Relaxed structures from a DFT study of SiMe2(NMe2)2 adsorbed on bare Cu2O(111)

They can include metastable forms and reference structures, such as a clean host or a free molecule. Learned potentials proposed many of the starting structures, and made any amorphous part.

A slab (C6Cu64H18N2O32Si), relaxed in r2SCAN+rVV10 with the first 48 atoms held:
123
Lattice="11.9648 0 0 -5.9824 10.3618 0 0 0 30" pbc="T T F"
O 3.5 1.739 5
O 9.482 1.739 5
O 0.509 6.92 5
O 6.491 6.92 5
Cu -1.04 2.603 5.627
Cu 4.942 2.603 5.627
Cu -4.031 7.784 5.627
Cu 1.951 7.784 5.627
Cu 3.378 0.077 5.687
Cu 9.361 0.077 5.687
Cu 2.124 2.662 5.716
Cu 8.107 2.662 5.716
Cu 0.387 5.258 5.687
Cu 6.369 5.258 5.687
Cu -0.867 7.843 5.716
Cu 5.116 7.843 5.716
O 0.505 3.472 6.111
O 6.487 3.472 6.111
O -2.486 8.653 6.111
O 3.496 8.653 6.111
Cu -2.011 4.684 6.224
Cu 3.971 4.684 6.224
Cu -5.002 9.865 6.224
Cu 0.98 9.865 6.224
O -0.15 0.395 7.472
O 5.833 0.395 7.472
O -3.141 5.576 7.472
O 2.841 5.576 7.472
Cu 0.05 3.676 7.914
Cu 6.032 3.676 7.914
Cu -2.941 8.857 7.914
Cu 3.041 8.857 7.914
Cu 1.334 1.229 8.211
Cu 4.325 1.218 8.158
Cu 7.316 1.229 8.211
Cu 10.307 1.218 8.158
Cu -1.658 6.41 8.211
Cu 1.334 6.399 8.158
Cu 4.325 6.41 8.211
Cu 7.316 6.399 8.158
Cu 2.772 3.872 8.253
Cu 8.754 3.872 8.253
Cu -0.219 9.053 8.253
Cu 5.763 9.053 8.253
O 2.842 2.11 8.836
O 8.824 2.11 8.836
O -0.149 7.291 8.836
O 5.833 7.291 8.836
O 5.716 3.914 9.739
O -3.314 8.94 9.736
O 2.76 9.126 9.735
O -0.185 3.588 9.756
Cu 1.236 4.679 10.265
Cu 7.319 4.679 10.295
Cu -1.803 9.899 10.252
Cu 5.688 2.195 10.429
Cu 4.214 4.795 10.375
Cu -3.178 7.201 10.369
Cu 2.725 7.394 10.407
Cu 1.244 9.999 10.357
Cu -1.642 4.488 10.454
Cu -4.772 9.756 10.55
Cu -0.188 1.905 10.568
Cu 4.26 9.871 10.57
Cu 2.804 1.862 10.658
Cu 8.675 2.127 10.661
Cu -0.198 7.003 10.653
Cu 5.616 7.287 10.659
O 5.664 0.437 10.968
O -3.095 5.467 11.019
O 2.683 5.642 10.986
O 11.754 0.23 11.409
Cu 2.468 4.416 12.415
Cu -0.565 9.589 12.399
O 2.918 1.49 12.47
O 8.501 2.206 12.495
O -0.187 6.651 12.477
O 5.404 7.296 12.499
Cu 7.815 5.506 12.589
Cu 8.363 0.374 12.735
Cu 10.247 2.777 12.734
Cu 3.839 8.257 12.706
Cu 4.212 2.758 12.834
Cu -3.072 10.038 12.817
Cu 6.97 3.156 12.873
Cu -0.014 4.86 12.87
Cu 5.434 5.512 12.949
Cu -1.739 7.543 12.906
Cu 1.098 7.909 12.859
Cu 7.126 7.863 12.854
Cu 1.377 2.363 13.003
Cu 11.764 0.077 13.277
O 2.361 9.057 13.403
O -0.137 3.19 13.538
O -3.227 8.363 13.499
O 5.452 3.834 13.586
H 9.552 0.799 14.855
H 3.883 2.184 15.13
H 3.974 8.895 15.095
N 5.5 10.361 15.225
H 3.66 0.435 15.274
H 10.778 2.006 15.288
H 5.617 8.231 15.256
H 2.127 3.679 15.447
C 10.411 1.002 15.501
H -3.688 8.713 15.516
C 4.942 9.021 15.584
C 3.401 1.396 15.723
N 1.956 1.605 15.727
C 1.639 2.973 16.13
H 0.569 3.164 16.066
Si 0.96 0.312 16.307
H 10.077 0.933 16.541
C -4.043 9.112 16.47
H 3.837 1.442 16.733
H 4.791 8.941 16.668
H -4.633 8.342 16.971
H -3.17 9.311 17.098
H 1.986 3.193 17.15
C 0.276 0.773 17.987
H -0.213 1.747 18.012
H 11.539 0.034 18.38
H 1.12 0.816 18.682

A slab (C6Cu64H18N2O32Si), relaxed in r2SCAN+rVV10 with the first 48 atoms held:
123
Lattice="11.9648 0 0 -5.9824 10.3618 0 0 0 30" pbc="T T F"
O 3.5 1.739 5
O 9.482 1.739 5
O 0.509 6.92 5
O 6.491 6.92 5
Cu -1.04 2.603 5.627
Cu 4.942 2.603 5.627
Cu -4.031 7.784 5.627
Cu 1.951 7.784 5.627
Cu 3.378 0.077 5.687
Cu 9.361 0.077 5.687
Cu 2.124 2.662 5.716
Cu 8.107 2.662 5.716
Cu 0.387 5.258 5.687
Cu 6.369 5.258 5.687
Cu -0.867 7.843 5.716
Cu 5.116 7.843 5.716
O 0.505 3.472 6.111
O 6.487 3.472 6.111
O -2.486 8.653 6.111
O 3.496 8.653 6.111
Cu -2.011 4.684 6.224
Cu 3.971 4.684 6.224
Cu -5.002 9.865 6.224
Cu 0.98 9.865 6.224
O -0.15 0.395 7.472
O 5.833 0.395 7.472
O -3.141 5.576 7.472
O 2.841 5.576 7.472
Cu 0.05 3.676 7.914
Cu 6.032 3.676 7.914
Cu -2.941 8.857 7.914
Cu 3.041 8.857 7.914
Cu 1.334 1.229 8.211
Cu 4.325 1.218 8.158
Cu 7.316 1.229 8.211
Cu 10.307 1.218 8.158
Cu -1.658 6.41 8.211
Cu 1.334 6.399 8.158
Cu 4.325 6.41 8.211
Cu 7.316 6.399 8.158
Cu 2.772 3.872 8.253
Cu 8.754 3.872 8.253
Cu -0.219 9.053 8.253
Cu 5.763 9.053 8.253
O 2.842 2.11 8.836
O 8.824 2.11 8.836
O -0.149 7.291 8.836
O 5.833 7.291 8.836
O -0.264 3.912 9.739
O 2.669 8.94 9.736
O -3.218 9.131 9.734
O 5.801 3.589 9.757
Cu 1.338 4.679 10.296
Cu 7.22 4.68 10.268
Cu 4.182 9.898 10.25
Cu -0.29 2.193 10.428
Cu -1.765 4.797 10.372
Cu 2.806 7.201 10.369
Cu -3.256 7.399 10.405
Cu -4.734 10 10.36
Cu 4.345 4.49 10.455
Cu 5.796 1.905 10.571
Cu 1.212 9.756 10.552
Cu -1.718 9.875 10.572
Cu 8.791 1.859 10.656
Cu 2.707 2.135 10.663
Cu 5.784 7.008 10.654
Cu -0.367 7.284 10.66
O 11.65 0.435 10.97
O 2.89 5.468 11.018
O 8.668 5.646 10.982
O 5.776 0.231 11.414
Cu 8.472 4.422 12.413
Cu 5.402 9.594 12.403
O 8.906 1.483 12.466
O 2.543 2.224 12.497
O 5.796 6.666 12.48
O -0.585 7.289 12.5
Cu 1.835 5.511 12.588
Cu 2.401 0.394 12.735
Cu 4.289 2.797 12.737
Cu -2.144 8.26 12.705
Cu 10.201 2.751 12.835
Cu 2.9 10.031 12.818
Cu 1.001 3.159 12.874
Cu 5.985 4.876 12.871
Cu -0.549 5.503 12.948
Cu 4.237 7.547 12.912
Cu 1.135 7.859 12.863
Cu 7.082 7.926 12.854
Cu 7.37 2.37 12.986
Cu 5.787 0.08 13.284
O -3.618 9.074 13.394
O 5.872 3.206 13.543
O 2.747 8.358 13.508
O -0.523 3.825 13.587
H 3.62 0.916 14.865
H 9.998 1.883 15.065
H -2.075 8.992 15.103
N 5.507 0.015 15.233
H 9.661 0.161 15.291
H 4.904 2.056 15.311
H -0.469 8.244 15.262
H 8.365 3.511 15.385
C 4.487 1.07 15.515
H 2.2 8.57 15.551
C -1.102 9.068 15.592
C 9.476 1.156 15.7
N 8.048 1.462 15.719
H 6.773 3.122 16.014
C 7.827 2.859 16.085
Si 6.966 0.252 16.315
C 1.858 8.991 16.5
H 4.146 1.008 16.553
H 9.932 1.216 16.701
H -1.255 8.994 16.676
H 1.215 8.263 16.997
H 8.19 3.082 17.099
H 2.734 9.138 17.137
C 6.311 0.784 17.986
H 5.89 1.789 17.991
H 5.559 0.102 18.388
H 7.154 0.781 18.683

A slab (C6Cu64H18N2O32Si), relaxed in r2SCAN+rVV10 with the first 48 atoms held:
123
Lattice="11.9648 0 0 -5.9824 10.3618 0 0 0 30" pbc="T T F"
O 3.5 1.739 5
O 9.482 1.739 5
O 0.509 6.92 5
O 6.491 6.92 5
Cu -1.04 2.603 5.627
Cu 4.942 2.603 5.627
Cu -4.031 7.784 5.627
Cu 1.951 7.784 5.627
Cu 3.378 0.077 5.687
Cu 9.361 0.077 5.687
Cu 2.124 2.662 5.716
Cu 8.107 2.662 5.716
Cu 0.387 5.258 5.687
Cu 6.369 5.258 5.687
Cu -0.867 7.843 5.716
Cu 5.116 7.843 5.716
O 0.505 3.472 6.111
O 6.487 3.472 6.111
O -2.486 8.653 6.111
O 3.496 8.653 6.111
Cu -2.011 4.684 6.224
Cu 3.971 4.684 6.224
Cu -5.002 9.865 6.224
Cu 0.98 9.865 6.224
O -0.15 0.395 7.472
O 5.833 0.395 7.472
O -3.141 5.576 7.472
O 2.841 5.576 7.472
Cu 0.05 3.676 7.914
Cu 6.032 3.676 7.914
Cu -2.941 8.857 7.914
Cu 3.041 8.857 7.914
Cu 1.334 1.229 8.211
Cu 4.325 1.218 8.158
Cu 7.316 1.229 8.211
Cu 10.307 1.218 8.158
Cu -1.658 6.41 8.211
Cu 1.334 6.399 8.158
Cu 4.325 6.41 8.211
Cu 7.316 6.399 8.158
Cu 2.772 3.872 8.253
Cu 8.754 3.872 8.253
Cu -0.219 9.053 8.253
Cu 5.763 9.053 8.253
O 2.842 2.11 8.836
O 8.824 2.11 8.836
O -0.149 7.291 8.836
O 5.833 7.291 8.836
O 5.735 3.904 9.742
O -3.327 8.942 9.737
O 2.757 9.11 9.734
O -0.183 3.591 9.755
Cu 1.246 4.661 10.282
Cu 7.334 4.676 10.302
Cu -1.805 9.886 10.253
Cu 5.709 2.183 10.425
Cu -1.639 4.494 10.448
Cu 4.233 4.792 10.36
Cu -3.187 7.203 10.374
Cu 2.736 7.383 10.413
Cu 1.249 9.989 10.362
Cu -0.207 1.897 10.543
Cu -4.786 9.748 10.57
Cu 4.248 9.857 10.573
Cu 2.837 1.843 10.66
Cu 8.681 2.103 10.658
Cu -0.169 7.014 10.656
Cu 5.631 7.269 10.659
O 5.665 0.425 10.964
O -3.085 5.471 11.031
O 2.698 5.628 10.979
O 11.729 0.235 11.406
Cu 2.572 4.409 12.419
Cu -0.504 9.543 12.373
O 2.946 1.44 12.477
O 8.513 2.146 12.485
O -0.136 6.643 12.478
O 5.444 7.232 12.498
Cu 7.844 5.416 12.617
Cu 3.886 8.205 12.729
Cu 8.451 0.315 12.765
Cu 10.267 2.671 12.777
Cu 0.031 4.843 12.821
Cu 7.178 7.787 12.825
Cu -3.004 9.979 12.794
Cu 1.406 2.357 12.905
Cu 4.224 2.692 12.907
Cu 6.973 3.088 12.858
Cu 5.449 5.444 12.949
Cu -1.697 7.514 12.918
Cu 1.158 7.883 12.886
Cu 11.574 0.231 13.279
O -0.091 3.17 13.478
O -3.197 8.315 13.501
O 2.428 9.007 13.461
O 5.474 3.773 13.615
H 8.608 3.759 14.862
H 5.462 8.284 14.933
H 7.547 1.673 15.065
H -4.434 9.329 15.116
N 11.662 0.01 15.237
H 1.708 0.722 15.292
H 3.951 9.118 15.318
H -1.68 3.992 15.371
C 5.015 9.071 15.548
N 9.535 2.039 15.631
H 0.651 3.103 15.622
C 9.355 3.484 15.624
C -4.846 10.211 15.608
H 8.376 0.271 15.729
C 8.265 1.352 15.829
Si 10.975 1.354 16.285
C 0.303 2.657 16.555
H 8.985 3.865 16.588
H 5.161 8.802 16.598
H -4.736 10.084 16.693
H 7.822 1.574 16.811
H 1.156 2.253 17.102
H -0.129 3.451 17.169
C 10.584 0.568 17.939
H 3.761 10.236 17.906
H 11.436 0.043 18.377
H 10.314 1.375 18.626

A slab (C6Cu64H18N2O32Si), relaxed in r2SCAN+rVV10 with the first 48 atoms held:
123
Lattice="11.9648 0 0 -5.9824 10.3618 0 0 0 30" pbc="T T F"
O 3.5 1.739 5
O 9.482 1.739 5
O 0.509 6.92 5
O 6.491 6.92 5
Cu -1.04 2.603 5.627
Cu 4.942 2.603 5.627
Cu -4.031 7.784 5.627
Cu 1.951 7.784 5.627
Cu 3.378 0.077 5.687
Cu 9.361 0.077 5.687
Cu 2.124 2.662 5.716
Cu 8.107 2.662 5.716
Cu 0.387 5.258 5.687
Cu 6.369 5.258 5.687
Cu -0.867 7.843 5.716
Cu 5.116 7.843 5.716
O 0.505 3.472 6.111
O 6.487 3.472 6.111
O -2.486 8.653 6.111
O 3.496 8.653 6.111
Cu -2.011 4.684 6.224
Cu 3.971 4.684 6.224
Cu -5.002 9.865 6.224
Cu 0.98 9.865 6.224
O -0.15 0.395 7.472
O 5.833 0.395 7.472
O -3.141 5.576 7.472
O 2.841 5.576 7.472
Cu 0.05 3.676 7.914
Cu 6.032 3.676 7.914
Cu -2.941 8.857 7.914
Cu 3.041 8.857 7.914
Cu 1.334 1.229 8.211
Cu 4.325 1.218 8.158
Cu 7.316 1.229 8.211
Cu 10.307 1.218 8.158
Cu -1.658 6.41 8.211
Cu 1.334 6.399 8.158
Cu 4.325 6.41 8.211
Cu 7.316 6.399 8.158
Cu 2.772 3.872 8.253
Cu 8.754 3.872 8.253
Cu -0.219 9.053 8.253
Cu 5.763 9.053 8.253
O 2.842 2.11 8.836
O 8.824 2.11 8.836
O -0.149 7.291 8.836
O 5.833 7.291 8.836
O 5.715 3.914 9.739
O -3.308 8.938 9.735
O 2.766 9.135 9.737
O -0.194 3.596 9.755
Cu 1.231 4.675 10.278
Cu 7.316 4.686 10.291
Cu -1.8 9.894 10.261
Cu 5.686 2.195 10.425
Cu -1.651 4.501 10.449
Cu 4.214 4.801 10.367
Cu -3.183 7.201 10.374
Cu 2.73 7.405 10.411
Cu 1.247 9.999 10.368
Cu -0.193 1.903 10.547
Cu -4.77 9.753 10.54
Cu 4.265 9.865 10.583
Cu 2.81 1.858 10.659
Cu 8.649 2.126 10.66
Cu -0.177 7.037 10.657
Cu 5.609 7.274 10.656
O 5.663 0.44 10.971
O -3.104 5.472 11.028
O 2.681 5.649 10.975
O 11.762 0.234 11.4
Cu 2.514 4.451 12.43
Cu -0.561 9.616 12.422
O 2.887 1.479 12.477
O 8.454 2.211 12.493
O -0.151 6.715 12.484
O 5.409 7.256 12.494
Cu 7.809 5.447 12.604
Cu 10.188 2.806 12.728
Cu 8.351 0.383 12.758
Cu -0.018 4.91 12.818
Cu 7.142 7.818 12.828
Cu 3.869 8.234 12.757
Cu -3.101 10.003 12.79
Cu 1.33 2.398 12.888
Cu 4.189 2.725 12.865
Cu 6.925 3.138 12.912
Cu -1.722 7.565 12.925
Cu 1.143 7.958 12.885
Cu 5.415 5.476 12.964
Cu 0.106 0.093 13.248
O 2.425 9.078 13.45
O -0.169 3.229 13.45
O -3.233 8.331 13.517
O 5.407 3.807 13.634
H 9.837 0.068 14.909
H 5.105 8.427 14.941
H 3.359 0.579 14.993
H 2.031 4.012 15
H 10.62 1.653 15.134
N 5.957 10.353 15.211
H 3.167 2.728 15.431
H 6.812 8.415 15.43
C 10.605 0.614 15.463
C 5.851 8.912 15.577
C 2.332 3.319 15.804
H -3.04 9.422 15.764
C 2.932 0.142 15.899
H -0.357 3.853 15.942
N 1.224 2.487 16.222
Si 1.24 0.782 16.297
H 10.345 0.567 16.528
H 2.697 3.93 16.641
H 5.532 8.797 16.618
H 3.597 0.393 16.731
C 0.128 3.284 16.745
H -0.625 2.657 17.222
H 0.497 3.992 17.498
C 0.787 0.249 18.038
H -4.952 9.562 18.219
H 11.706 0.397 18.311
H 1.389 0.848 18.726

A slab (C6Cu64H18N2O32Si), relaxed in r2SCAN+rVV10 with the first 48 atoms held:
123
Lattice="11.9648 0 0 -5.9824 10.3618 0 0 0 30" pbc="T T F"
O 3.5 1.739 5
O 9.482 1.739 5
O 0.509 6.92 5
O 6.491 6.92 5
Cu -1.04 2.603 5.627
Cu 4.942 2.603 5.627
Cu -4.031 7.784 5.627
Cu 1.951 7.784 5.627
Cu 3.378 0.077 5.687
Cu 9.361 0.077 5.687
Cu 2.124 2.662 5.716
Cu 8.107 2.662 5.716
Cu 0.387 5.258 5.687
Cu 6.369 5.258 5.687
Cu -0.867 7.843 5.716
Cu 5.116 7.843 5.716
O 0.505 3.472 6.111
O 6.487 3.472 6.111
O -2.486 8.653 6.111
O 3.496 8.653 6.111
Cu -2.011 4.684 6.224
Cu 3.971 4.684 6.224
Cu -5.002 9.865 6.224
Cu 0.98 9.865 6.224
O -0.15 0.395 7.472
O 5.833 0.395 7.472
O -3.141 5.576 7.472
O 2.841 5.576 7.472
Cu 0.05 3.676 7.914
Cu 6.032 3.676 7.914
Cu -2.941 8.857 7.914
Cu 3.041 8.857 7.914
Cu 1.334 1.229 8.211
Cu 4.325 1.218 8.158
Cu 7.316 1.229 8.211
Cu 10.307 1.218 8.158
Cu -1.658 6.41 8.211
Cu 1.334 6.399 8.158
Cu 4.325 6.41 8.211
Cu 7.316 6.399 8.158
Cu 2.772 3.872 8.253
Cu 8.754 3.872 8.253
Cu -0.219 9.053 8.253
Cu 5.763 9.053 8.253
O 2.842 2.11 8.836
O 8.824 2.11 8.836
O -0.149 7.291 8.836
O 5.833 7.291 8.836
O -0.238 3.741 9.748
O 5.773 3.867 9.739
O 2.707 8.906 9.737
O -3.244 9.063 9.738
Cu -1.709 4.722 10.3
Cu 1.248 9.9 10.301
Cu -0.273 2.011 10.419
Cu 5.778 2.146 10.436
Cu 1.273 4.606 10.392
Cu 7.263 4.779 10.366
Cu -3.192 7.349 10.438
Cu 4.205 9.735 10.445
Cu -4.769 9.867 10.428
Cu -1.738 9.933 10.379
Cu 4.272 4.67 10.477
Cu 2.749 7.194 10.453
Cu 8.716 1.809 10.659
Cu 2.843 2.052 10.661
Cu -0.255 7.025 10.66
Cu 5.82 7.252 10.668
O -3.177 5.61 11.035
O 11.636 0.297 11.121
O 5.752 0.409 11.053
O 2.74 5.475 11.14
Cu 8.951 4.315 12.4
Cu 0.003 9.477 12.418
O 8.586 1.385 12.477
O 2.867 2.013 12.498
O -0.402 6.594 12.471
O 5.873 7.236 12.508
Cu 4.439 2.989 12.669
Cu 2.881 0.189 12.825
Cu 7.266 2.625 12.836
Cu 5.964 5.411 12.772
Cu -4.535 8.166 12.834
Cu 0.317 0.115 12.883
Cu 1.173 2.616 12.888
Cu -0.429 4.803 12.913
Cu 2.22 4.938 12.871
Cu -1.719 7.817 12.874
Cu 4.17 7.831 12.868
Cu 2.478 9.955 12.919
Cu 10.107 2.297 12.971
Cu 1.141 7.449 13.01
O 5.945 3.716 13.378
O -3.013 8.882 13.514
O -0.406 3.134 13.621
O 2.596 8.294 13.629
H 2.082 4.704 14.61
H -5.482 10.257 14.591
H 4.243 1.48 14.653
H 3.683 3.935 15.029
H 0.138 1.56 15.248
C 0.381 0.544 15.55
C 2.736 4.269 15.455
C 4.341 1.43 15.742
H -3.895 8.837 15.872
H 11.481 0.075 16.037
H 4.698 0.424 15.982
H 5.118 2.139 16.038
H 0.086 4.037 15.957
N 2.022 3.225 16.105
H 2.91 5.148 16.09
N 1.557 0.465 16.331
Si 2.725 1.724 16.616
C 0.789 3.691 16.725
C -4.106 9.468 16.744
H 0.31 2.881 17.276
H -4.935 9.026 17.309
H 0.98 4.516 17.425
H -3.222 9.458 17.384
C 3.048 1.764 18.458
H 3.781 2.541 18.69
H 3.446 0.82 18.838
H 2.136 1.985 19.016
